Relaxed structures from a DFT study of an adatom of Ti on free-standing monolayer 1T-SnSe2

They can include metastable forms and reference structures, such as a clean host or a free molecule. Learned potentials proposed many of the starting structures, and made any amorphous part.

A slab (Se72Sn36Ti, charge +2), relaxed in r2SCAN+rVV10:
109
Lattice="22.8928 0 0 -11.4464 19.8258 0 0 0 19" pbc="T T F"
Se 2.037 1.178 7.62
Se 20.854 1.178 7.625
Se 11.445 17.474 7.62
Se 5.763 1.11 7.686
Se 9.551 1.094 7.712
Se 13.346 1.094 7.717
Se 17.131 1.109 7.696
Se 3.84 4.438 7.691
Se 7.652 4.419 7.681
Se 11.448 4.406 7.689
Se 15.243 4.418 7.686
Se 19.052 4.437 7.696
Se 5.721 7.724 7.717
Se 9.538 7.711 7.689
Se 13.356 7.71 7.69
Se 17.173 7.722 7.717
Se 7.619 11.011 7.717
Se 11.446 10.991 7.681
Se 15.275 11.009 7.713
Se 9.525 14.282 7.692
Se 13.367 14.282 7.687
Se 0 4.367 7.796
Se -1.892 7.707 7.763
Se 1.893 7.708 7.762
Se -3.806 11.018 7.757
Se 0.001 11.016 7.779
Se 3.808 11.02 7.761
Se -5.717 14.332 7.753
Se -1.904 14.317 7.775
Se 1.908 14.318 7.779
Se 5.719 14.334 7.763
Se -7.666 17.644 7.787
Se -3.823 17.612 7.753
Se 0.003 17.614 7.757
Se 3.827 17.613 7.763
Se 7.666 17.645 7.797
Sn 0 0.001 8.704
Sn 3.923 0.045 9.272
Sn 7.673 0.002 9.301
Sn 11.447 0 9.313
Sn 15.222 0.002 9.311
Sn 18.971 0.045 9.282
Sn 5.78 3.338 9.256
Sn 9.555 3.311 9.275
Sn 13.339 3.311 9.279
Sn 17.114 3.338 9.264
Sn 2 3.375 9.278
Sn 20.894 3.375 9.281
Sn -3.837 6.644 9.311
Sn 3.838 6.644 9.309
Sn 7.645 6.62 9.277
Sn 11.447 6.609 9.27
Sn 15.249 6.62 9.279
Sn -5.722 9.914 9.313
Sn 5.724 9.914 9.316
Sn 9.537 9.896 9.278
Sn 13.357 9.897 9.276
Sn -7.611 13.182 9.302
Sn -3.805 13.213 9.345
Sn 7.612 13.182 9.309
Sn 11.447 13.153 9.257
Sn 9.524 16.408 9.279
Sn 13.37 16.408 9.272
Sn -1.898 16.516 9.345
Sn 0.001 6.643 9.363
Sn -1.907 9.924 9.351
Sn 1.908 9.924 9.352
Sn 0.001 13.218 9.365
Sn 3.807 13.213 9.353
Sn -5.694 16.506 9.351
Sn 1.899 16.517 9.351
Sn 5.695 16.505 9.363
Se 3.831 2.21 10.845
Se 11.449 15.405 10.846
Se 7.632 2.215 10.858
Se 11.446 2.212 10.872
Se 15.261 2.216 10.866
Se 19.065 2.211 10.853
Se -1.931 5.502 10.904
Se 1.934 5.501 10.902
Se 5.735 5.501 10.862
Se 9.541 5.509 10.852
Se 13.352 5.51 10.855
Se 17.159 5.503 10.866
Se -3.824 8.811 10.911
Se 0 8.814 10.942
Se 3.825 8.81 10.912
Se 7.64 8.807 10.873
Se 11.447 8.81 10.853
Se 15.255 8.809 10.872
Se -5.729 12.112 10.906
Se -1.912 12.115 10.938
Se 1.911 12.115 10.941
Se 5.73 12.11 10.912
Se 9.551 12.11 10.862
Se 13.346 12.111 10.859
Se -7.647 15.403 10.894
Se -3.815 15.421 10.933
Se -0.001 15.426 10.938
Se 3.814 15.42 10.942
Se 7.65 15.403 10.903
Se -5.716 18.748 10.893
Se -1.906 18.733 10.905
Se 1.905 18.733 10.911
Se 5.717 18.749 10.905
Se 0.002 2.362 11.068
Se -9.399 18.645 11.063
Se 9.405 18.645 11.069
Ti 0.003 0 11.38

A slab (Se72Sn36Ti, net moment 2 μB), relaxed in r2SCAN+rVV10:
109
Lattice="22.8928 0 0 -11.4464 19.8258 0 0 0 19" pbc="T T F"
Se 2.041 1.179 7.644
Se 20.853 1.178 7.643
Se 11.447 17.47 7.644
Se 5.771 1.106 7.764
Se 9.544 1.097 7.789
Se 13.351 1.095 7.788
Se 17.124 1.104 7.762
Se 0.001 4.38 7.843
Se 3.844 4.446 7.764
Se 7.653 4.419 7.765
Se 11.447 4.412 7.777
Se 15.242 4.418 7.762
Se 19.053 4.444 7.762
Se -1.901 7.703 7.815
Se 1.906 7.704 7.817
Se 5.721 7.718 7.793
Se 9.544 7.707 7.779
Se 13.349 7.707 7.776
Se 17.174 7.717 7.787
Se -3.809 11.018 7.809
Se 0.002 11.021 7.822
Se 3.813 11.017 7.815
Se 7.623 11.013 7.792
Se 11.446 10.989 7.764
Se 15.269 11.014 7.787
Se -5.726 14.327 7.814
Se -1.9 14.315 7.821
Se 1.904 14.315 7.823
Se 5.727 14.325 7.817
Se 9.518 14.276 7.763
Se 13.374 14.277 7.763
Se -7.654 17.637 7.844
Se -3.823 17.623 7.815
Se 0.001 17.617 7.811
Se 3.824 17.622 7.816
Se 7.654 17.636 7.842
Sn 0.002 0 8.686
Sn 3.908 0.042 9.348
Sn 18.987 0.041 9.347
Sn 5.769 3.331 9.336
Sn 17.127 3.33 9.334
Sn 1.99 3.364 9.346
Sn 20.904 3.363 9.348
Sn 11.447 13.166 9.335
Sn 9.529 16.422 9.345
Sn 13.364 16.422 9.348
Sn 7.665 0.002 9.375
Sn 11.448 0 9.379
Sn 15.231 0.002 9.374
Sn 9.552 3.31 9.363
Sn 13.344 3.31 9.36
Sn -3.832 6.636 9.373
Sn 0.001 6.628 9.414
Sn 3.835 6.637 9.376
Sn 7.643 6.617 9.364
Sn 11.448 6.609 9.36
Sn 15.252 6.616 9.359
Sn -5.722 9.913 9.377
Sn -1.906 9.918 9.395
Sn 1.908 9.918 9.398
Sn 5.724 9.913 9.386
Sn 9.539 9.9 9.363
Sn 13.356 9.9 9.361
Sn -7.615 13.188 9.372
Sn -3.81 13.215 9.393
Sn 0.001 13.217 9.404
Sn 3.812 13.215 9.399
Sn 7.617 13.188 9.376
Sn -5.706 16.513 9.414
Sn -1.903 16.519 9.395
Sn 1.905 16.519 9.396
Sn 5.708 16.512 9.415
Se 3.839 2.218 10.932
Se 7.634 2.207 10.937
Se 11.449 2.209 10.95
Se 15.261 2.207 10.935
Se 19.053 2.217 10.93
Se 5.729 5.507 10.938
Se 9.55 5.513 10.94
Se 13.348 5.512 10.938
Se 17.166 5.508 10.935
Se 11.448 8.801 10.94
Se 15.259 8.808 10.948
Se 9.543 12.113 10.938
Se 13.353 12.112 10.936
Se 11.445 15.393 10.931
Se -1.941 5.514 10.964
Se 1.942 5.514 10.965
Se -3.821 8.806 10.966
Se 0 8.815 10.987
Se 3.822 8.806 10.972
Se 7.638 8.809 10.954
Se -5.73 12.113 10.966
Se -1.906 12.117 10.978
Se 1.906 12.117 10.981
Se 5.732 12.115 10.972
Se -7.641 15.387 10.964
Se -3.812 15.418 10.986
Se 0.001 15.418 10.979
Se 3.813 15.419 10.989
Se 7.643 15.388 10.965
Se -1.908 18.732 10.968
Se 1.911 18.733 10.968
Se -5.699 18.751 10.965
Se 5.702 18.751 10.964
Se 0.002 2.369 11.146
Se -9.396 18.643 11.147
Se 9.395 18.64 11.145
Ti -0.001 0.001 11.357

A slab (Se72Sn36Ti), relaxed in r2SCAN+rVV10:
109
Lattice="22.8928 0 0 -11.4464 19.8258 0 0 0 19" pbc="T T F"
Se 2.02 1.204 7.635
Se 20.873 1.205 7.63
Se 3.854 4.439 7.745
Se 11.448 17.472 7.676
Se 5.779 1.11 7.765
Se 9.537 1.103 7.784
Se 13.357 1.103 7.781
Se 17.117 1.116 7.762
Se 0.003 4.356 7.829
Se 7.659 4.401 7.758
Se 11.447 4.412 7.774
Se 15.239 4.405 7.761
Se 19.04 4.442 7.751
Se -1.915 7.711 7.793
Se 1.914 7.708 7.788
Se 5.722 7.725 7.77
Se 9.553 7.716 7.773
Se 13.344 7.718 7.776
Se 17.175 7.727 7.779
Se -3.812 11.007 7.796
Se -0.001 11.014 7.795
Se 3.816 11.006 7.786
Se 7.629 11.011 7.776
Se 11.452 10.98 7.763
Se 15.266 11.014 7.787
Se -5.733 14.341 7.812
Se -1.896 14.323 7.801
Se 1.896 14.324 7.795
Se 5.736 14.341 7.798
Se 9.515 14.293 7.756
Se 13.386 14.296 7.766
Se -7.652 17.603 7.847
Se -3.824 17.621 7.809
Se 0.001 17.607 7.793
Se 3.822 17.623 7.801
Se 7.662 17.608 7.837
Sn -0.002 0.018 8.698
Sn 5.773 3.328 9.331
Sn 17.121 3.33 9.332
Sn 1.999 3.367 9.323
Sn 20.897 3.364 9.329
Sn 11.448 13.173 9.335
Sn 9.519 16.421 9.343
Sn 3.903 0.042 9.355
Sn 7.666 0.001 9.372
Sn 11.448 0 9.369
Sn 15.23 0.002 9.366
Sn 18.993 0.045 9.352
Sn 9.555 3.309 9.358
Sn 13.34 3.31 9.358
Sn 0 6.626 9.391
Sn 3.837 6.637 9.351
Sn 7.645 6.617 9.352
Sn 11.448 6.61 9.359
Sn 15.249 6.618 9.359
Sn 19.058 6.636 9.359
Sn -5.721 9.913 9.37
Sn -1.906 9.916 9.372
Sn 1.908 9.916 9.366
Sn 5.724 9.914 9.359
Sn 9.539 9.905 9.355
Sn 13.357 9.904 9.361
Sn -7.611 13.19 9.375
Sn -3.807 13.216 9.382
Sn 0.002 13.216 9.376
Sn 3.812 13.217 9.37
Sn 7.614 13.19 9.362
Sn 13.375 16.424 9.356
Sn -5.698 16.516 9.414
Sn -1.898 16.518 9.38
Sn 1.902 16.519 9.375
Sn 5.702 16.519 9.401
Se 7.637 2.211 10.934
Se 11.446 2.221 10.946
Se 15.259 2.21 10.932
Se 3.827 2.266 10.925
Se 19.057 2.264 10.928
Se -1.952 5.5 10.945
Se 1.955 5.5 10.94
Se 5.725 5.506 10.922
Se 9.554 5.506 10.935
Se 13.337 5.507 10.939
Se 17.169 5.503 10.927
Se 3.82 8.812 10.943
Se 7.632 8.826 10.937
Se 11.446 8.812 10.935
Se 15.258 8.826 10.946
Se 5.733 12.103 10.949
Se 9.532 12.108 10.931
Se 13.36 12.108 10.938
Se 11.438 15.426 10.927
Se -3.813 8.811 10.952
Se 0.001 8.828 10.96
Se -5.731 12.103 10.962
Se -1.895 12.108 10.956
Se 1.902 12.109 10.95
Se -7.629 15.393 10.966
Se -3.805 15.429 10.977
Se 0.004 15.416 10.958
Se 3.808 15.43 10.966
Se 7.634 15.393 10.953
Se -5.679 18.736 10.969
Se -1.911 18.724 10.959
Se 1.917 18.722 10.955
Se 5.681 18.738 10.962
Se 0.006 2.4 11.137
Se -9.432 18.625 11.141
Se 9.427 18.615 11.142
Ti -0.005 0.025 11.37

A slab (Se72Sn36Ti, charge +1, net moment 1 μB), relaxed in r2SCAN+rVV10:
109
Lattice="22.8928 0 0 -11.4464 19.8258 0 0 0 19" pbc="T T F"
Se 20.855 1.169 7.622
Se 11.434 17.472 7.645
Se 5.765 1.097 7.74
Se 17.123 1.116 7.725
Se 2.036 1.183 7.653
Se 3.838 4.438 7.729
Se 7.659 4.414 7.732
Se 11.441 4.409 7.742
Se 15.244 4.421 7.728
Se 19.042 4.442 7.728
Se 9.543 7.707 7.743
Se 13.351 7.714 7.744
Se 11.457 10.991 7.735
Se 9.527 14.279 7.731
Se 13.377 14.28 7.744
Se 9.544 1.097 7.762
Se 13.344 1.094 7.754
Se 0.016 4.371 7.817
Se -1.901 7.711 7.784
Se 1.899 7.701 7.782
Se 5.724 7.721 7.754
Se 17.172 7.721 7.756
Se -3.804 11.02 7.787
Se -0.004 11.019 7.793
Se 3.817 11.017 7.779
Se 7.621 11.01 7.754
Se 15.268 11.015 7.765
Se -5.721 14.332 7.8
Se -1.903 14.315 7.8
Se 1.906 14.321 7.794
Se 5.727 14.328 7.782
Se -7.644 17.637 7.833
Se -3.829 17.615 7.799
Se 0.004 17.616 7.786
Se 3.818 17.62 7.782
Se 7.674 17.636 7.818
Sn 22.883 0.002 8.704
Sn 3.917 0.037 9.328
Sn 15.226 0.004 9.338
Sn 18.978 0.049 9.308
Sn 5.773 3.33 9.306
Sn 9.553 3.309 9.328
Sn 13.339 3.312 9.325
Sn 17.117 3.337 9.299
Sn 1.995 3.374 9.312
Sn 20.896 3.367 9.312
Sn -3.835 6.64 9.34
Sn 3.836 6.64 9.339
Sn 7.643 6.616 9.326
Sn 11.447 6.609 9.325
Sn 15.249 6.62 9.326
Sn 5.724 9.913 9.344
Sn 9.539 9.899 9.328
Sn 13.359 9.899 9.332
Sn 7.616 13.184 9.34
Sn 11.451 13.161 9.31
Sn 9.526 16.411 9.311
Sn 13.371 16.418 9.331
Sn 7.67 -0.001 9.353
Sn 11.448 0 9.351
Sn -0.004 6.635 9.381
Sn -5.721 9.913 9.353
Sn -1.906 9.922 9.369
Sn 1.908 9.92 9.364
Sn -7.61 13.185 9.357
Sn -3.805 13.212 9.379
Sn 0.003 13.217 9.379
Sn 3.811 13.216 9.365
Sn -5.696 16.505 9.401
Sn -1.898 16.516 9.378
Sn 1.903 16.518 9.368
Sn 5.701 16.513 9.381
Se 3.816 2.221 10.895
Se 7.637 2.211 10.91
Se 11.441 2.211 10.917
Se 15.263 2.213 10.9
Se 19.041 2.215 10.89
Se -1.939 5.513 10.931
Se 1.936 5.507 10.928
Se 5.73 5.508 10.903
Se 9.543 5.507 10.904
Se 13.348 5.514 10.905
Se 17.162 5.504 10.901
Se -3.814 8.807 10.939
Se 3.827 8.81 10.934
Se 7.63 8.809 10.914
Se 11.451 8.806 10.907
Se 15.252 8.809 10.92
Se -5.726 12.111 10.949
Se 5.729 12.11 10.934
Se 9.543 12.112 10.905
Se 13.35 12.108 10.914
Se 7.651 15.395 10.928
Se 11.424 15.403 10.899
Se -5.702 18.741 10.947
Se -1.902 18.735 10.947
Se 1.911 18.728 10.937
Se 5.708 18.757 10.928
Se -0.004 8.815 10.956
Se -1.902 12.111 10.958
Se 1.912 12.117 10.951
Se -7.631 15.393 10.95
Se -3.812 15.417 10.972
Se 0.01 15.419 10.957
Se 3.81 15.42 10.956
Se 0.021 2.369 11.107
Se 9.392 18.627 11.108
Se -9.41 18.662 11.11
Ti 22.877 0.005 11.378

A slab (Se72Sn36Ti, charge +2), relaxed in HSE06:
109
Lattice="22.9362 0 0 -11.4681 19.8634 0 0 0 19" pbc="T T F"
Se 2.04 1.177 7.639
Se 20.899 1.176 7.636
Se 11.469 17.509 7.638
Se 5.773 1.113 7.708
Se 9.566 1.098 7.73
Se 13.371 1.098 7.729
Se 17.165 1.112 7.704
Se 3.851 4.441 7.706
Se 7.668 4.426 7.7
Se 11.468 4.414 7.709
Se 15.269 4.427 7.698
Se 19.087 4.442 7.704
Se 5.735 7.734 7.728
Se 9.558 7.724 7.708
Se 13.38 7.724 7.708
Se 17.203 7.735 7.728
Se 7.637 11.03 7.727
Se 11.469 11.01 7.699
Se 15.3 11.031 7.729
Se 9.547 14.308 7.705
Se 13.391 14.308 7.706
Se 0.001 4.366 7.81
Se -1.897 7.717 7.765
Se 1.899 7.717 7.765
Se -3.817 11.039 7.76
Se 0 11.035 7.772
Se 3.818 11.038 7.758
Se -1.912 14.347 7.775
Se 1.912 14.346 7.773
Se -5.734 14.362 7.768
Se 5.735 14.361 7.765
Se -3.836 17.649 7.769
Se 3.836 17.649 7.765
Se -7.688 17.682 7.814
Se 0 17.651 7.761
Se 7.689 17.681 7.81
Sn 0.001 0 8.703
Sn 3.932 0.047 9.282
Sn 7.687 0.001 9.307
Sn 11.469 0 9.309
Sn 15.25 0.001 9.304
Sn 19.006 0.046 9.279
Sn 5.792 3.344 9.262
Sn 9.574 3.317 9.282
Sn 13.364 3.317 9.281
Sn 17.145 3.344 9.258
Sn 2.005 3.381 9.281
Sn 20.932 3.381 9.278
Sn 7.66 6.632 9.281
Sn 11.469 6.621 9.277
Sn 15.278 6.632 9.28
Sn -3.844 6.656 9.303
Sn 3.845 6.656 9.304
Sn -5.733 9.932 9.308
Sn -1.91 9.942 9.333
Sn 1.911 9.942 9.332
Sn 5.734 9.932 9.306
Sn 9.555 9.914 9.281
Sn 13.383 9.914 9.281
Sn -7.625 13.206 9.306
Sn -3.813 13.237 9.335
Sn 0 13.242 9.343
Sn 3.814 13.237 9.332
Sn 7.626 13.206 9.304
Sn 11.468 13.175 9.26
Sn 9.543 16.436 9.28
Sn 13.394 16.435 9.281
Sn -1.902 16.547 9.336
Sn 1.903 16.547 9.334
Sn 0.001 6.655 9.352
Sn -5.705 16.536 9.357
Sn 5.706 16.536 9.353
Se 3.835 2.215 10.837
Se 15.292 2.217 10.847
Se 19.103 2.214 10.834
Se 5.743 5.514 10.849
Se 9.559 5.519 10.844
Se 13.379 5.518 10.843
Se 17.194 5.512 10.847
Se 11.469 8.826 10.844
Se 9.566 12.133 10.848
Se 13.371 12.133 10.849
Se 11.469 15.435 10.836
Se 7.646 2.218 10.85
Se 11.469 2.213 10.859
Se -1.934 5.513 10.881
Se 1.935 5.514 10.883
Se -3.827 8.829 10.885
Se 0.001 8.834 10.91
Se 3.828 8.829 10.885
Se 7.65 8.826 10.857
Se 15.287 8.825 10.858
Se -5.735 12.133 10.887
Se -1.912 12.137 10.905
Se 1.914 12.138 10.904
Se 5.736 12.134 10.885
Se -7.661 15.432 10.885
Se -3.817 15.446 10.914
Se 3.819 15.446 10.911
Se 7.661 15.431 10.882
Se 0.001 15.451 10.906
Se -5.727 18.782 10.886
Se -1.907 18.764 10.888
Se 1.909 18.764 10.887
Se 5.727 18.782 10.882
Se 0.001 2.362 11.063
Se -9.426 18.685 11.067
Se 9.425 18.683 11.063
Ti 0 0.001 11.364

A slab (Se72Sn36Ti, charge +1, net moment 1 μB), relaxed in HSE06:
109
Lattice="22.9362 0 0 -11.4681 19.8634 0 0 0 19" pbc="T T F"
Se 20.892 1.163 7.64
Se 17.159 1.12 7.734
Se 2.04 1.18 7.673
Se 15.272 4.435 7.744
Se 19.08 4.449 7.746
Se 11.451 17.506 7.658
Se 5.77 1.1 7.757
Se 9.559 1.102 7.772
Se 13.368 1.099 7.761
Se 0.017 4.38 7.839
Se 3.843 4.446 7.75
Se 7.671 4.428 7.755
Se 11.46 4.421 7.762
Se -1.905 7.719 7.795
Se 1.901 7.71 7.797
Se 5.737 7.732 7.776
Se 9.558 7.722 7.771
Se 13.375 7.729 7.768
Se 17.201 7.733 7.773
Se -3.815 11.041 7.791
Se -0.004 11.037 7.793
Se 3.827 11.037 7.788
Se 7.638 11.029 7.777
Se 11.477 11.013 7.764
Se 15.292 11.036 7.785
Se -1.911 14.34 7.795
Se 1.913 14.346 7.789
Se 9.55 14.3 7.751
Se 13.397 14.304 7.77
Se -5.738 14.358 7.811
Se 5.741 14.352 7.791
Se -3.843 17.652 7.805
Se 0.003 17.654 7.782
Se 3.83 17.656 7.784
Se 7.696 17.679 7.835
Se -7.661 17.679 7.854
Sn 11.46 19.86 8.7
Sn 3.924 0.036 9.334
Sn 11.468 -0.001 9.339
Sn 15.254 0.004 9.328
Sn 19.012 0.051 9.307
Sn 5.781 3.336 9.312
Sn 9.569 3.315 9.333
Sn 13.363 3.319 9.325
Sn 17.149 3.345 9.299
Sn 1.997 3.381 9.321
Sn 20.936 3.372 9.323
Sn 7.655 6.629 9.338
Sn 11.468 6.622 9.337
Sn 15.277 6.633 9.332
Sn -3.843 6.653 9.343
Sn 3.84 6.653 9.346
Sn 5.733 9.933 9.349
Sn 9.556 9.917 9.342
Sn 13.383 9.917 9.344
Sn 7.63 13.21 9.345
Sn 11.472 13.185 9.323
Sn 9.547 16.44 9.315
Sn 13.394 16.449 9.345
Sn 1.906 16.55 9.347
Sn -0.006 6.648 9.383
Sn -5.733 9.933 9.353
Sn -1.912 9.941 9.357
Sn 1.909 9.939 9.356
Sn -7.625 13.211 9.363
Sn -3.814 13.237 9.365
Sn 0.001 13.243 9.357
Sn 3.817 13.241 9.352
Sn -5.71 16.535 9.399
Sn -1.904 16.547 9.358
Sn 5.712 16.544 9.373
Sn -3.785 19.861 9.351
Se 3.82 2.216 10.887
Se 7.651 2.211 10.898
Se 11.463 2.207 10.9
Se 15.291 2.214 10.881
Se 19.07 2.207 10.879
Se -1.942 5.531 10.922
Se 1.934 5.523 10.92
Se 5.737 5.519 10.898
Se 9.558 5.516 10.899
Se 13.375 5.522 10.896
Se 17.194 5.514 10.89
Se -3.82 8.826 10.921
Se -0.007 8.834 10.935
Se 3.829 8.831 10.921
Se 7.639 8.825 10.911
Se 11.472 8.821 10.906
Se 15.284 8.823 10.912
Se -5.731 12.136 10.931
Se -1.906 12.138 10.927
Se 1.912 12.144 10.921
Se 5.731 12.138 10.919
Se 9.559 12.137 10.901
Se 13.376 12.132 10.911
Se -7.64 15.419 10.943
Se -3.816 15.442 10.945
Se 0.009 15.448 10.92
Se 3.812 15.448 10.927
Se 7.664 15.427 10.914
Se 11.437 15.426 10.896
Se -5.712 18.776 10.932
Se -1.901 18.767 10.92
Se 1.912 18.761 10.908
Se 5.719 18.796 10.906
Se 0.027 2.359 11.103
Se -9.429 18.712 11.111
Se 9.405 18.667 11.103
Ti 22.915 0 11.36

A slab (Se72Sn36Ti), relaxed in HSE06:
109
Lattice="22.9362 0 0 -11.4681 19.8634 0 0 0 19" pbc="T T F"
Se 20.924 1.211 7.641
Se 2.023 1.212 7.662
Se 11.473 17.51 7.697
Se 5.792 1.113 7.819
Se 9.551 1.101 7.834
Se 13.375 1.101 7.816
Se 17.143 1.114 7.781
Se 3.868 4.448 7.786
Se 7.669 4.407 7.805
Se 11.463 4.416 7.808
Se 15.262 4.411 7.781
Se 19.074 4.45 7.762
Se -1.915 7.729 7.82
Se 1.92 7.726 7.826
Se 5.73 7.739 7.811
Se 9.564 7.728 7.805
Se 13.367 7.731 7.799
Se 17.206 7.744 7.798
Se -3.818 11.032 7.83
Se 0 11.037 7.835
Se 3.818 11.026 7.825
Se 7.639 11.031 7.807
Se 11.468 11.001 7.786
Se 15.297 11.038 7.812
Se 1.895 14.349 7.836
Se 9.528 14.32 7.778
Se 13.414 14.324 7.791
Se -1.899 14.352 7.847
Se 5.741 14.364 7.829
Se -0.005 17.636 7.839
Se 3.823 17.652 7.831
Se 0.006 4.362 7.859
Se -5.741 14.371 7.852
Se -7.665 17.633 7.888
Se 7.67 17.631 7.857
Se -3.829 17.655 7.86
Sn 0.001 0.021 8.698
Sn 17.153 3.333 9.333
Sn 2.005 3.37 9.343
Sn 20.932 3.37 9.326
Sn 11.468 13.202 9.342
Sn 9.534 16.454 9.349
Sn 3.909 0.042 9.398
Sn 7.678 0 9.414
Sn 15.258 0 9.38
Sn 19.027 0.042 9.359
Sn 5.783 3.332 9.368
Sn 9.571 3.314 9.389
Sn 13.364 3.314 9.372
Sn 0 6.638 9.405
Sn 3.843 6.648 9.378
Sn 7.659 6.629 9.379
Sn 11.468 6.622 9.373
Sn 15.277 6.629 9.362
Sn 19.093 6.648 9.362
Sn -5.733 9.932 9.381
Sn -1.911 9.935 9.391
Sn 1.911 9.935 9.392
Sn 5.732 9.932 9.383
Sn 9.556 9.924 9.368
Sn 13.38 9.924 9.367
Sn -7.625 13.216 9.392
Sn -3.817 13.243 9.408
Sn 0 13.242 9.406
Sn 3.817 13.243 9.393
Sn 7.626 13.216 9.376
Sn -5.71 16.55 9.447
Sn 5.71 16.55 9.413
Sn 13.403 16.453 9.368
Sn -1.904 16.55 9.417
Sn 1.904 16.55 9.401
Sn 0 19.861 9.401
Se 15.29 2.216 10.927
Se 3.832 2.287 10.948
Se 19.097 2.279 10.916
Se -1.96 5.505 10.934
Se 1.953 5.508 10.945
Se 5.736 5.521 10.937
Se 9.576 5.521 10.945
Se 13.366 5.519 10.933
Se 17.199 5.514 10.913
Se -3.824 8.823 10.948
Se 7.65 8.846 10.943
Se 11.469 8.831 10.931
Se 15.286 8.84 10.936
Se 9.551 12.134 10.926
Se 13.38 12.13 10.932
Se 7.647 15.422 10.949
Se 11.462 15.458 10.92
Se 7.653 2.218 10.958
Se 11.473 2.229 10.958
Se -0.001 8.842 10.965
Se 3.824 8.828 10.955
Se -5.745 12.12 10.965
Se -1.902 12.127 10.968
Se 1.907 12.13 10.963
Se 5.745 12.126 10.955
Se -7.65 15.418 10.974
Se 0.005 15.445 10.976
Se -3.814 15.456 10.995
Se 3.819 15.46 10.972
Se -5.685 18.767 10.997
Se -1.912 18.76 10.982
Se 1.924 18.76 10.964
Se 5.689 18.77 10.959
Se -0.004 2.403 11.135
Se 9.459 18.646 11.135
Se -9.475 18.649 11.158
Ti -0.009 0.03 11.359

A slab (Se72Sn36Ti, net moment 2 μB), relaxed in HSE06:
109
Lattice="22.9362 0 0 -11.4681 19.8634 0 0 0 19" pbc="T T F"
Se 2.037 1.179 7.656
Se 20.894 1.18 7.669
Se 11.468 17.513 7.653
Se 5.782 1.104 7.769
Se 9.564 1.09 7.798
Se 13.378 1.092 7.808
Se 17.156 1.107 7.79
Se 7.666 4.422 7.758
Se 11.473 4.414 7.776
Se 15.276 4.423 7.78
Se 3.845 4.453 7.767
Se 19.088 4.453 7.792
Se -1.907 7.721 7.845
Se 1.899 7.721 7.832
Se 5.724 7.733 7.783
Se 9.562 7.721 7.762
Se 13.382 7.72 7.775
Se 17.212 7.732 7.808
Se -3.812 11.04 7.838
Se 3.808 11.043 7.821
Se 7.632 11.039 7.779
Se 11.471 11.013 7.753
Se 15.307 11.036 7.796
Se 1.9 14.344 7.849
Se 9.535 14.308 7.76
Se 13.404 14.305 7.765
Se -5.731 14.353 7.834
Se 5.73 14.358 7.826
Se 0 17.646 7.837
Se -3.827 17.652 7.835
Se 3.827 17.656 7.841
Se -0.005 4.389 7.869
Se -0.004 11.045 7.851
Se -1.904 14.342 7.853
Se -7.665 17.67 7.857
Se 7.665 17.674 7.863
Sn 0.001 0.001 8.688
Sn 3.916 0.043 9.344
Sn 5.777 3.336 9.322
Sn 9.569 3.316 9.345
Sn 17.159 3.335 9.349
Sn 1.994 3.371 9.347
Sn 7.655 6.629 9.334
Sn 11.468 6.621 9.335
Sn 9.555 9.919 9.33
Sn 13.381 9.919 9.342
Sn 11.468 13.193 9.316
Sn 9.547 16.451 9.34
Sn 13.39 16.45 9.341
Sn 7.678 0.001 9.372
Sn 11.468 0 9.384
Sn 15.259 0.001 9.386
Sn 19.022 0.042 9.361
Sn 13.368 3.316 9.358
Sn 20.943 3.37 9.364
Sn -3.84 6.649 9.389
Sn 0 6.64 9.426
Sn 3.84 6.649 9.364
Sn 15.281 6.629 9.357
Sn -5.734 9.932 9.384
Sn -1.911 9.937 9.413
Sn 1.91 9.937 9.402
Sn 5.733 9.932 9.361
Sn -7.63 13.213 9.369
Sn -3.818 13.241 9.41
Sn 0 13.243 9.422
Sn 3.818 13.241 9.398
Sn 7.629 13.214 9.357
Sn -5.718 16.544 9.418
Sn -1.908 16.55 9.41
Sn 1.907 16.55 9.41
Sn 5.718 16.543 9.419
Se 3.851 2.224 10.912
Se 7.649 2.217 10.91
Se 11.464 2.22 10.93
Se 15.283 2.215 10.929
Se 19.089 2.221 10.933
Se 5.746 5.52 10.903
Se 9.565 5.527 10.9
Se 13.364 5.527 10.913
Se 17.19 5.521 10.93
Se 3.837 8.822 10.946
Se 7.655 8.824 10.908
Se 11.464 8.818 10.898
Se 15.277 8.826 10.929
Se 5.748 12.131 10.942
Se 9.56 12.129 10.897
Se 13.372 12.131 10.906
Se -7.659 15.413 10.947
Se 7.659 15.409 10.944
Se 11.467 15.416 10.906
Se -5.709 18.788 10.949
Se -1.945 5.527 10.965
Se 1.953 5.527 10.951
Se -3.834 8.824 10.967
Se 0.004 8.831 10.985
Se -5.748 12.135 10.958
Se -1.911 12.14 10.982
Se 1.915 12.138 10.974
Se -3.823 15.45 10.984
Se 0 15.449 10.981
Se 3.823 15.445 10.98
Se -1.914 18.773 10.959
Se 1.91 18.771 10.965
Se 5.709 18.783 10.961
Se 0.005 2.364 11.142
Se -9.42 18.68 11.135
Se 9.424 18.676 11.139
Ti 0.002 -0.002 11.347
